Relaxed structures: Fm-3m GdSb(100) on R-3m MgCN2(01-12)

5 cells of GdSb(100) on 6 of MgCN2(01-12), with [001] along [2-1-10]; the film is strained by +4.1% and −2.4% in the plane and +0.1% along its normal. The learned potential PET-MAD placed the film on the substrate, for up to three pairs of terminations. DFT then relaxed up to 6 Å on each side of the interface, with the rest of the substrate held and the rest of the film rigid, and the same atoms of each slab alone.

The interface (42 C, 20 Gd, 42 Mg, 84 N and 20 Sb atoms), relaxed in r2SCAN+rVV10:
208
Lattice="-6.4857 0 0 -3.2429 -15.1925 0 0 0 43.2" pbc="T T F"
N -8.109 -12.714 7.28
N -4.866 -12.714 7.28
N -8.109 -7.65 7.28
N -4.866 -7.65 7.28
N -4.866 -2.586 7.28
N -1.623 -2.586 7.28
C -8.107 -13.878 7.606
C -4.864 -13.878 7.606
C -8.107 -8.814 7.606
C -4.864 -8.814 7.606
C -4.864 -3.75 7.606
C -1.621 -3.75 7.606
Mg -6.487 -11.412 7.72
Mg -3.244 -11.412 7.72
Mg -6.487 -6.347 7.72
Mg -3.244 -6.347 7.72
Mg -6.487 -1.283 7.72
Mg -3.244 -1.283 7.72
N -8.108 -15.059 7.974
N -4.865 -15.059 7.974
N -8.108 -9.995 7.974
N -4.865 -9.995 7.974
N -4.865 -4.931 7.974
N -1.622 -4.931 7.974
N -6.487 -11.637 9.852
N -3.244 -11.637 9.852
N -6.487 -6.572 9.852
N -3.244 -6.572 9.852
N -6.487 -1.508 9.852
N -3.244 -1.508 9.852
Mg -8.108 -10.247 10.215
Mg -4.866 -10.247 10.215
Mg -4.866 -5.183 10.215
Mg -1.623 -5.183 10.215
Mg -4.866 -0.119 10.215
Mg -1.623 -0.119 10.215
C -6.487 -12.782 10.265
C -3.244 -12.782 10.265
C -6.487 -7.718 10.265
C -3.244 -7.718 10.265
C -6.487 -2.654 10.265
C -3.244 -2.654 10.265
N -6.486 -13.93 10.678
N -3.243 -13.93 10.678
N -6.486 -8.866 10.678
N -3.243 -8.866 10.678
N -6.486 -3.802 10.678
N -3.243 -3.802 10.678
N -8.107 -10.611 12.397
N -4.864 -10.611 12.397
N -4.864 -5.547 12.397
N -1.621 -5.547 12.397
N -4.864 -0.482 12.397
N -1.621 -0.482 12.397
Mg -6.486 -14.281 12.85
Mg -3.243 -14.281 12.85
C -8.107 -11.749 12.85
C -4.864 -11.749 12.85
Mg -6.486 -9.217 12.85
Mg -3.243 -9.217 12.85
C -4.864 -6.685 12.85
C -1.621 -6.685 12.85
Mg -6.486 -4.153 12.85
Mg -3.243 -4.153 12.85
C -4.864 -1.621 12.85
C -1.621 -1.621 12.85
N -8.107 -12.888 13.303
N -4.864 -12.888 13.303
N -8.107 -7.824 13.303
N -4.864 -7.824 13.303
N -4.864 -2.76 13.303
N -1.621 -2.76 13.303
N -6.486 -14.637 15.006
N -3.243 -14.637 15.006
N -6.486 -9.572 15.006
N -3.243 -9.572 15.006
N -6.486 -4.508 15.006
N -3.243 -4.508 15.006
Mg -8.107 -13.243 15.459
Mg -4.864 -13.243 15.459
C -6.486 -10.711 15.459
C -3.243 -10.711 15.459
Mg -8.107 -8.179 15.459
Mg -4.864 -8.179 15.459
C -6.486 -5.647 15.459
C -3.243 -5.647 15.459
Mg -4.864 -3.115 15.459
Mg -1.621 -3.115 15.459
C -6.486 -0.583 15.459
C -3.243 -0.583 15.459
N -6.486 -11.85 15.912
N -3.243 -11.85 15.912
N -6.486 -6.786 15.912
N -3.243 -6.786 15.912
N -6.486 -1.721 15.912
N -3.243 -1.721 15.912
N -8.107 -13.598 17.616
N -4.864 -13.598 17.616
N -8.107 -8.534 17.616
N -4.864 -8.534 17.616
N -4.864 -3.47 17.616
N -1.621 -3.47 17.616
C -8.107 -14.737 18.069
C -4.864 -14.737 18.069
Mg -6.486 -12.205 18.069
Mg -3.243 -12.205 18.069
C -8.107 -9.673 18.069
C -4.864 -9.673 18.069
Mg -6.486 -7.141 18.069
Mg -3.243 -7.141 18.069
C -4.864 -4.609 18.069
C -1.621 -4.609 18.069
Mg -6.486 -2.077 18.069
Mg -3.243 -2.077 18.069
N -8.107 -10.812 18.522
N -4.864 -10.812 18.522
N -4.864 -5.747 18.522
N -1.621 -5.747 18.522
N -4.864 -0.683 18.522
N -1.621 -0.683 18.522
N -6.468 -12.565 20.291
N -3.262 -12.565 20.291
N -6.484 -7.529 20.266
N -3.245 -7.529 20.266
N -6.498 -2.342 20.262
N -3.232 -2.343 20.262
Mg -4.865 -11.139 20.609
C -6.487 -3.518 20.613
C -3.243 -3.518 20.613
Mg -1.622 -0.983 20.608
C -6.472 -8.667 20.714
C -3.257 -8.667 20.714
Mg -4.864 -6.073 20.685
Mg -1.622 -6.078 20.661
C -6.46 -13.7 20.754
C -3.27 -13.7 20.754
Mg -8.108 -11.166 20.765
Mg -4.865 -1.007 20.79
N -6.47 -4.68 20.965
N -3.259 -4.68 20.965
N -6.462 -14.834 21.215
N -3.268 -14.834 21.215
N -6.468 -9.809 21.165
N -3.262 -9.809 21.165
N -1.622 -6.215 22.81
N -4.864 -6.116 22.872
N -8.108 -11.382 22.957
N -1.622 -3.354 23.044
N -4.866 -1.257 22.985
C -4.865 -7.331 23.098
Mg -6.522 -4.788 23.173
Mg -3.208 -4.788 23.175
N -4.866 -13.445 23.261
N -4.865 -8.515 23.299
C -1.622 -7.34 23.29
Mg -6.507 -9.84 23.431
Mg -3.224 -9.841 23.432
C -4.866 -2.401 23.43
Mg -6.467 -14.914 23.473
Mg -3.265 -14.914 23.472
C -8.109 -12.488 23.478
C -1.623 -2.225 23.463
C -4.866 -12.298 23.632
N -8.108 -8.452 23.794
N -4.866 -3.556 23.853
N -1.624 -1.063 23.91
N -8.109 -13.61 23.991
N -4.866 -11.109 24.005
Sb -1.626 -4.547 26.268
Gd -4.868 -4.443 26.442
Sb -8.111 -10.623 26.454
Gd -8.108 -7.616 26.517
Sb -4.868 -7.54 26.478
Sb -4.868 -1.403 26.525
Gd -1.625 -1.44 26.547
Sb -4.869 -13.657 26.57
Gd -8.111 -13.629 26.62
Gd -4.868 -10.628 26.57
Gd -4.869 -13.645 29.638
Gd -8.112 -10.596 29.601
Gd -4.871 -7.554 29.591
Sb -1.627 -7.559 29.614
Sb -4.869 -4.513 29.577
Gd -1.627 -4.529 29.554
Gd -4.87 -1.482 29.609
Sb -1.626 -1.504 29.643
Sb -8.112 -13.626 29.688
Sb -4.869 -10.602 29.652
Sb -4.871 -13.636 32.683
Sb -8.114 -10.597 32.683
Sb -4.871 -7.559 32.683
Sb -1.628 -4.52 32.683
Sb -4.871 -1.482 32.683
Gd -8.109 -13.639 32.765
Gd -4.866 -10.6 32.765
Gd -1.623 -7.562 32.765
Gd -4.866 -4.523 32.765
Gd -1.623 -1.485 32.765
Gd -4.873 -13.637 35.663
Gd -8.116 -10.599 35.663
Gd -4.873 -7.56 35.663
Gd -1.631 -4.522 35.663
Gd -4.873 -1.483 35.663
Sb -8.114 -13.636 35.908
Sb -4.871 -10.598 35.908
Sb -1.628 -7.559 35.908
Sb -4.871 -4.521 35.908
Sb -1.628 -1.482 35.908

The strained slab of Fm-3m GdSb(100) alone (20 Gd and 20 Sb atoms), relaxed in r2SCAN+rVV10:
40
Lattice="-6.4857 0 0 -3.2429 -15.1925 0 0 0 23.04" pbc="T T F"
Sb -4.875 -13.659 6.764
Sb -8.118 -10.62 6.764
Sb -4.875 -7.582 6.764
Sb -1.632 -4.543 6.764
Sb -4.875 -1.505 6.764
Gd -8.118 -13.658 6.984
Gd -4.875 -10.62 6.984
Gd -1.633 -7.581 6.984
Gd -4.875 -4.543 6.984
Gd -1.633 -1.504 6.984
Gd -4.875 -13.659 9.921
Gd -8.118 -10.621 9.921
Gd -4.875 -7.582 9.921
Gd -1.632 -4.544 9.921
Gd -4.875 -1.505 9.921
Sb -8.118 -13.659 10
Sb -4.875 -10.621 10
Sb -1.632 -7.582 10
Sb -4.875 -4.544 10
Sb -1.632 -1.505 10
Sb -4.878 -13.659 13.02
Sb -8.12 -10.62 13.02
Sb -4.878 -7.582 13.02
Sb -1.635 -4.543 13.02
Sb -4.878 -1.505 13.02
Gd -8.115 -13.662 13.103
Gd -4.872 -10.623 13.103
Gd -1.629 -7.585 13.103
Gd -4.872 -4.546 13.103
Gd -1.629 -1.508 13.103
Gd -4.88 -13.661 16
Gd -8.123 -10.622 16
Gd -4.88 -7.584 16
Gd -1.637 -4.545 16
Gd -4.88 -1.507 16
Sb -8.12 -13.66 16.245
Sb -4.877 -10.621 16.245
Sb -1.634 -7.583 16.245
Sb -4.877 -4.544 16.245
Sb -1.634 -1.506 16.245
